Relaxed structures from a DFT study of TiCl4 adsorbed on Ru(0001), with a quarter layer of O in hcp hollows (2×2)

They can include metastable forms and reference structures, such as a clean host or a free molecule. Learned potentials proposed many of the starting structures, and made any amorphous part.

A slab (Cl4O4Ru64Ti), relaxed in r2SCAN+rVV10 with the first 32 atoms held:
73
Lattice="10.788 0 0 -5.394 9.3427 0 0 0 28" pbc="T T F"
Ru 0 1.557 5
Ru 2.697 1.557 5
Ru 5.394 1.557 5
Ru 8.091 1.557 5
Ru -1.349 3.893 5
Ru 1.349 3.893 5
Ru 4.045 3.893 5
Ru 6.743 3.893 5
Ru -2.697 6.229 5
Ru 0 6.229 5
Ru 2.697 6.229 5
Ru 5.394 6.229 5
Ru -4.045 8.564 5
Ru -1.349 8.564 5
Ru 1.349 8.564 5
Ru 4.045 8.564 5
Ru 1.349 0.779 7.126
Ru 4.045 0.779 7.126
Ru 6.743 0.779 7.126
Ru 9.44 0.779 7.126
Ru 0 3.114 7.126
Ru 2.697 3.114 7.126
Ru 5.394 3.114 7.126
Ru 8.091 3.114 7.126
Ru -1.349 5.45 7.126
Ru 1.349 5.45 7.126
Ru 4.045 5.45 7.126
Ru 6.743 5.45 7.126
Ru -2.697 7.786 7.126
Ru 0 7.786 7.126
Ru 2.697 7.786 7.126
Ru 5.394 7.786 7.126
Ru 0.01 1.555 9.236
Ru 5.395 1.554 9.235
Ru -2.692 6.219 9.199
Ru 2.703 6.224 9.214
Ru -4.032 8.581 9.245
Ru -1.357 8.584 9.243
Ru 2.702 1.534 9.28
Ru 8.095 1.53 9.271
Ru -1.32 3.894 9.254
Ru 1.325 3.907 9.275
Ru 4.073 3.904 9.278
Ru 6.719 3.898 9.253
Ru 0.007 6.205 9.259
Ru 5.396 6.206 9.26
Ru 1.369 8.567 9.283
Ru 4.029 8.568 9.28
Ru 9.347 0.738 11.349
Ru 2.697 3.144 11.274
Ru 8.093 3.13 11.26
Ru -1.284 5.405 11.333
Ru 6.686 5.408 11.33
Ru -2.695 7.783 11.253
Ru -0.025 7.773 11.318
Ru 5.421 7.774 11.318
Ru 6.845 0.735 11.352
Ru 1.414 0.763 11.378
Ru 3.987 0.771 11.38
Ru -0.012 3.221 11.353
Ru 5.405 3.219 11.351
Ru 1.268 5.405 11.353
Ru 4.132 5.402 11.356
Ru 2.699 7.871 11.358
O -0.064 1.598 12.468
O 5.471 1.596 12.466
O 2.701 6.211 12.473
O -2.69 6.237 12.695
Cl 2.707 0.739 13.609
Cl -0.251 7.754 13.745
Cl 5.652 7.759 13.744
Ti -2.693 7.676 13.88
Cl -2.699 6.921 15.958

A slab (Cl4O4Ru64Ti), relaxed in r2SCAN+rVV10 with the first 32 atoms held:
73
Lattice="10.788 0 0 -5.394 9.3427 0 0 0 28" pbc="T T F"
Ru 0 1.557 5
Ru 2.697 1.557 5
Ru 5.394 1.557 5
Ru 8.091 1.557 5
Ru -1.349 3.893 5
Ru 1.349 3.893 5
Ru 4.045 3.893 5
Ru 6.743 3.893 5
Ru -2.697 6.229 5
Ru 0 6.229 5
Ru 2.697 6.229 5
Ru 5.394 6.229 5
Ru -4.045 8.564 5
Ru -1.349 8.564 5
Ru 1.349 8.564 5
Ru 4.045 8.564 5
Ru 1.349 0.779 7.126
Ru 4.045 0.779 7.126
Ru 6.743 0.779 7.126
Ru 9.44 0.779 7.126
Ru 0 3.114 7.126
Ru 2.697 3.114 7.126
Ru 5.394 3.114 7.126
Ru 8.091 3.114 7.126
Ru -1.349 5.45 7.126
Ru 1.349 5.45 7.126
Ru 4.045 5.45 7.126
Ru 6.743 5.45 7.126
Ru -2.697 7.786 7.126
Ru 0 7.786 7.126
Ru 2.697 7.786 7.126
Ru 5.394 7.786 7.126
Ru 8.073 1.544 9.237
Ru 0.024 1.565 9.222
Ru 5.402 1.555 9.237
Ru 1.331 3.901 9.247
Ru -2.691 6.215 9.217
Ru 4.036 8.546 9.221
Ru 2.701 1.534 9.271
Ru -1.328 3.909 9.266
Ru 4.072 3.89 9.254
Ru 6.732 3.904 9.284
Ru -0.01 6.216 9.262
Ru 2.705 6.225 9.254
Ru 5.411 6.219 9.267
Ru -4.029 8.567 9.271
Ru -1.362 8.573 9.284
Ru 1.353 8.565 9.254
Ru 9.431 0.764 11.225
Ru 6.805 0.719 11.348
Ru -0.013 3.145 11.315
Ru 8.117 3.107 11.318
Ru 2.689 3.15 11.275
Ru 5.406 3.19 11.348
Ru 4.081 5.404 11.314
Ru 1.348 5.457 11.31
Ru 0.016 7.753 11.283
Ru 2.672 7.819 11.295
Ru 5.38 7.789 11.313
Ru 1.424 0.744 11.355
Ru 3.966 0.734 11.366
Ru -1.246 5.392 11.355
Ru 6.675 5.4 11.354
Ru -2.688 7.879 11.361
O 5.373 1.559 12.472
O -2.668 6.225 12.454
O -0.008 1.519 12.755
O 2.769 9.307 12.902
Cl 2.691 4.678 13.241
Cl 8.264 2.905 13.741
Cl 5.336 7.972 13.739
Ti 9.479 0.759 13.892
Cl 9.484 0.763 16.104

A slab (Cl4O4Ru64Ti), relaxed in rev-vdW-DF2 with the first 32 atoms held:
73
Lattice="10.8452 0 0 -5.4226 9.3922 0 0 0 28.1484" pbc="T T F"
Ru 0 1.565 5.027
Ru 2.711 1.565 5.027
Ru 5.423 1.565 5.027
Ru 8.134 1.565 5.027
Ru -1.356 3.914 5.027
Ru 1.356 3.914 5.027
Ru 4.066 3.914 5.027
Ru 6.779 3.914 5.027
Ru -2.711 6.262 5.027
Ru 0 6.262 5.027
Ru 2.711 6.262 5.027
Ru 5.423 6.262 5.027
Ru -4.066 8.609 5.027
Ru -1.356 8.609 5.027
Ru 1.356 8.609 5.027
Ru 4.066 8.609 5.027
Ru 1.356 0.783 7.164
Ru 4.066 0.783 7.164
Ru 6.779 0.783 7.164
Ru 9.49 0.783 7.164
Ru 0 3.131 7.164
Ru 2.711 3.131 7.164
Ru 5.423 3.131 7.164
Ru 8.134 3.131 7.164
Ru -1.356 5.479 7.164
Ru 1.356 5.479 7.164
Ru 4.066 5.479 7.164
Ru 6.779 5.479 7.164
Ru -2.711 7.827 7.164
Ru 0 7.827 7.164
Ru 2.711 7.827 7.164
Ru 5.423 7.827 7.164
Ru 0.01 1.564 9.309
Ru 2.727 1.553 9.302
Ru 5.427 1.555 9.274
Ru 8.129 1.557 9.308
Ru -1.347 3.925 9.282
Ru 1.348 3.918 9.304
Ru 4.081 3.916 9.335
Ru 6.761 3.918 9.335
Ru 0.004 6.242 9.314
Ru 5.423 6.244 9.333
Ru -2.7 6.266 9.283
Ru 2.709 6.26 9.269
Ru -4.048 8.604 9.286
Ru -1.373 8.625 9.299
Ru 1.38 8.621 9.307
Ru 4.052 8.612 9.296
Ru 0.001 7.833 11.324
Ru 5.423 7.84 11.327
Ru 1.409 0.727 11.363
Ru 4.023 0.732 11.396
Ru 6.837 0.732 11.399
Ru 9.453 0.748 11.382
Ru 2.675 3.122 11.378
Ru 8.166 3.128 11.354
Ru -0.015 3.178 11.381
Ru 5.425 3.213 11.427
Ru 4.152 5.436 11.425
Ru 6.686 5.438 11.419
Ru -1.271 5.458 11.422
Ru 1.297 5.468 11.388
Ru -2.702 7.904 11.383
Ru 2.693 7.894 11.389
O -2.75 6.297 12.534
O 2.727 6.27 12.549
O 5.429 1.564 12.558
O 1.515 0.4 13.377
Cl -1.287 3.668 13.427
Cl 9.341 0.446 13.771
Cl 2.44 3.297 13.777
Ti 0.578 1.734 13.921
Cl 0.528 1.818 16.142

A slab (Cl4O4Ru64Ti), relaxed in vdW-DF2 with the first 32 atoms held:
73
Lattice="11.1785 0 0 -5.5893 9.6809 0 0 0 29.0136" pbc="T T F"
Ru 0 1.613 5.181
Ru 2.795 1.613 5.181
Ru 5.589 1.613 5.181
Ru 8.384 1.613 5.181
Ru -1.398 4.034 5.181
Ru 1.398 4.034 5.181
Ru 4.191 4.034 5.181
Ru 6.987 4.034 5.181
Ru -2.795 6.455 5.181
Ru 0 6.455 5.181
Ru 2.795 6.455 5.181
Ru 5.589 6.455 5.181
Ru -4.191 8.874 5.181
Ru -1.398 8.874 5.181
Ru 1.398 8.874 5.181
Ru 4.191 8.874 5.181
Ru 1.398 0.807 7.384
Ru 4.191 0.807 7.384
Ru 6.987 0.807 7.384
Ru 9.782 0.807 7.384
Ru 0 3.227 7.384
Ru 2.795 3.227 7.384
Ru 5.589 3.227 7.384
Ru 8.384 3.227 7.384
Ru -1.398 5.647 7.384
Ru 1.398 5.647 7.384
Ru 4.191 5.647 7.384
Ru 6.987 5.647 7.384
Ru -2.795 8.068 7.384
Ru 0 8.068 7.384
Ru 2.795 8.068 7.384
Ru 5.589 8.068 7.384
Ru 5.594 1.601 9.548
Ru 2.792 6.453 9.547
Ru 0.005 1.613 9.61
Ru 2.808 1.603 9.591
Ru 8.384 1.595 9.593
Ru -1.383 4.045 9.582
Ru 1.39 4.041 9.601
Ru 4.202 4.037 9.63
Ru 6.969 4.04 9.622
Ru 0.011 6.426 9.591
Ru 5.591 6.43 9.624
Ru -2.782 6.456 9.553
Ru -4.172 8.872 9.575
Ru -1.418 8.893 9.587
Ru 1.432 8.891 9.598
Ru 4.173 8.879 9.587
Ru 1.447 0.744 11.708
Ru 4.134 0.74 11.743
Ru 2.768 3.209 11.734
Ru 8.401 3.216 11.671
Ru -0.036 3.296 11.73
Ru -1.316 5.628 11.732
Ru 1.317 5.633 11.741
Ru -2.78 8.146 11.737
Ru 0.004 8.073 11.659
Ru 5.589 8.081 11.666
Ru 7.076 0.742 11.756
Ru 9.742 0.774 11.754
Ru 5.598 3.329 11.778
Ru 4.295 5.597 11.783
Ru 6.893 5.592 11.779
Ru 2.778 8.155 11.751
O 5.608 1.601 12.877
O -2.795 6.453 12.884
O 2.806 6.457 12.884
O 1.578 0.439 13.749
Cl -0.497 3.725 14.207
Cl 9.768 0.572 14.302
Cl 2.774 3.186 14.272
Ti 0.81 1.68 14.698
Cl 1.051 1.296 16.881

A slab (Cl4O4Ru64Ti), relaxed in rev-vdW-DF2 with the first 32 atoms held:
73
Lattice="10.8452 0 0 -5.4226 9.3922 0 0 0 28.1484" pbc="T T F"
Ru 0 1.565 5.027
Ru 2.711 1.565 5.027
Ru 5.423 1.565 5.027
Ru 8.134 1.565 5.027
Ru -1.356 3.914 5.027
Ru 1.356 3.914 5.027
Ru 4.066 3.914 5.027
Ru 6.779 3.914 5.027
Ru -2.711 6.262 5.027
Ru 0 6.262 5.027
Ru 2.711 6.262 5.027
Ru 5.423 6.262 5.027
Ru -4.066 8.609 5.027
Ru -1.356 8.609 5.027
Ru 1.356 8.609 5.027
Ru 4.066 8.609 5.027
Ru 1.356 0.783 7.164
Ru 4.066 0.783 7.164
Ru 6.779 0.783 7.164
Ru 9.49 0.783 7.164
Ru 0 3.131 7.164
Ru 2.711 3.131 7.164
Ru 5.423 3.131 7.164
Ru 8.134 3.131 7.164
Ru -1.356 5.479 7.164
Ru 1.356 5.479 7.164
Ru 4.066 5.479 7.164
Ru 6.779 5.479 7.164
Ru -2.711 7.827 7.164
Ru 0 7.827 7.164
Ru 2.711 7.827 7.164
Ru 5.423 7.827 7.164
Ru 2.715 1.545 9.319
Ru 0.023 1.573 9.269
Ru 5.43 1.563 9.285
Ru 8.115 1.554 9.286
Ru -1.337 3.928 9.314
Ru 1.339 3.921 9.295
Ru 4.092 3.912 9.302
Ru 6.769 3.925 9.331
Ru -2.706 6.249 9.266
Ru -0.011 6.25 9.309
Ru 2.719 6.26 9.303
Ru 5.438 6.253 9.316
Ru -4.052 8.612 9.319
Ru -1.369 8.618 9.331
Ru 1.358 8.61 9.301
Ru 4.057 8.592 9.271
Ru 9.487 0.772 11.286
Ru 2.704 3.166 11.338
Ru 0.014 7.794 11.344
Ru 3.99 0.74 11.424
Ru 6.832 0.725 11.409
Ru 1.425 0.752 11.412
Ru 8.16 3.123 11.383
Ru -0.013 3.16 11.375
Ru 5.434 3.206 11.407
Ru -1.258 5.425 11.415
Ru 4.1 5.438 11.373
Ru 6.713 5.431 11.413
Ru 1.352 5.489 11.369
Ru 5.408 7.83 11.377
Ru -2.703 7.919 11.421
Ru 2.683 7.861 11.359
O 5.396 1.573 12.545
O -2.686 6.26 12.526
O -0.004 1.532 12.816
O 2.77 9.341 12.958
Cl 2.703 4.704 13.297
Cl 8.305 2.912 13.803
Cl 5.357 8.013 13.801
Ti 9.523 0.756 13.949
Cl 9.53 0.763 16.168

A slab (Cl4O4Ru64Ti), relaxed in vdW-DF2 with the first 32 atoms held:
73
Lattice="11.1785 0 0 -5.5893 9.6809 0 0 0 29.0136" pbc="T T F"
Ru 0 1.613 5.181
Ru 2.795 1.613 5.181
Ru 5.589 1.613 5.181
Ru 8.384 1.613 5.181
Ru -1.398 4.034 5.181
Ru 1.398 4.034 5.181
Ru 4.191 4.034 5.181
Ru 6.987 4.034 5.181
Ru -2.795 6.455 5.181
Ru 0 6.455 5.181
Ru 2.795 6.455 5.181
Ru 5.589 6.455 5.181
Ru -4.191 8.874 5.181
Ru -1.398 8.874 5.181
Ru 1.398 8.874 5.181
Ru 4.191 8.874 5.181
Ru 1.398 0.807 7.384
Ru 4.191 0.807 7.384
Ru 6.987 0.807 7.384
Ru 9.782 0.807 7.384
Ru 0 3.227 7.384
Ru 2.795 3.227 7.384
Ru 5.589 3.227 7.384
Ru 8.384 3.227 7.384
Ru -1.398 5.647 7.384
Ru 1.398 5.647 7.384
Ru 4.191 5.647 7.384
Ru 6.987 5.647 7.384
Ru -2.795 8.068 7.384
Ru 0 8.068 7.384
Ru 2.795 8.068 7.384
Ru 5.589 8.068 7.384
Ru -2.79 6.441 9.54
Ru 0.027 1.622 9.551
Ru 2.794 1.591 9.614
Ru 5.601 1.608 9.569
Ru 8.36 1.606 9.567
Ru 1.375 4.041 9.582
Ru 4.218 4.031 9.589
Ru 6.975 4.048 9.622
Ru -1.378 4.053 9.603
Ru -0.011 6.441 9.598
Ru 5.603 6.444 9.607
Ru 2.803 6.453 9.595
Ru -4.175 8.878 9.611
Ru -1.415 8.884 9.621
Ru 1.4 8.874 9.586
Ru 4.183 8.851 9.55
Ru 9.772 0.793 11.6
Ru 8.412 3.224 11.725
Ru -0.017 3.264 11.724
Ru 2.781 3.263 11.678
Ru 4.241 5.596 11.722
Ru 1.386 5.658 11.719
Ru 0.022 8.033 11.685
Ru 2.767 8.1 11.701
Ru 5.572 8.068 11.722
Ru 7.062 0.741 11.754
Ru 1.486 0.763 11.777
Ru 4.096 0.756 11.78
Ru 5.6 3.316 11.757
Ru -1.268 5.58 11.77
Ru 6.902 5.59 11.766
Ru -2.784 8.172 11.774
O -2.759 6.444 12.85
O 5.565 1.614 12.871
O -0.031 1.548 13.21
O 2.911 9.664 13.391
Cl 2.783 4.859 13.75
Cl 8.59 3.001 14.248
Cl 5.532 8.277 14.245
Ti 9.833 0.789 14.389
Cl 9.853 0.798 16.638
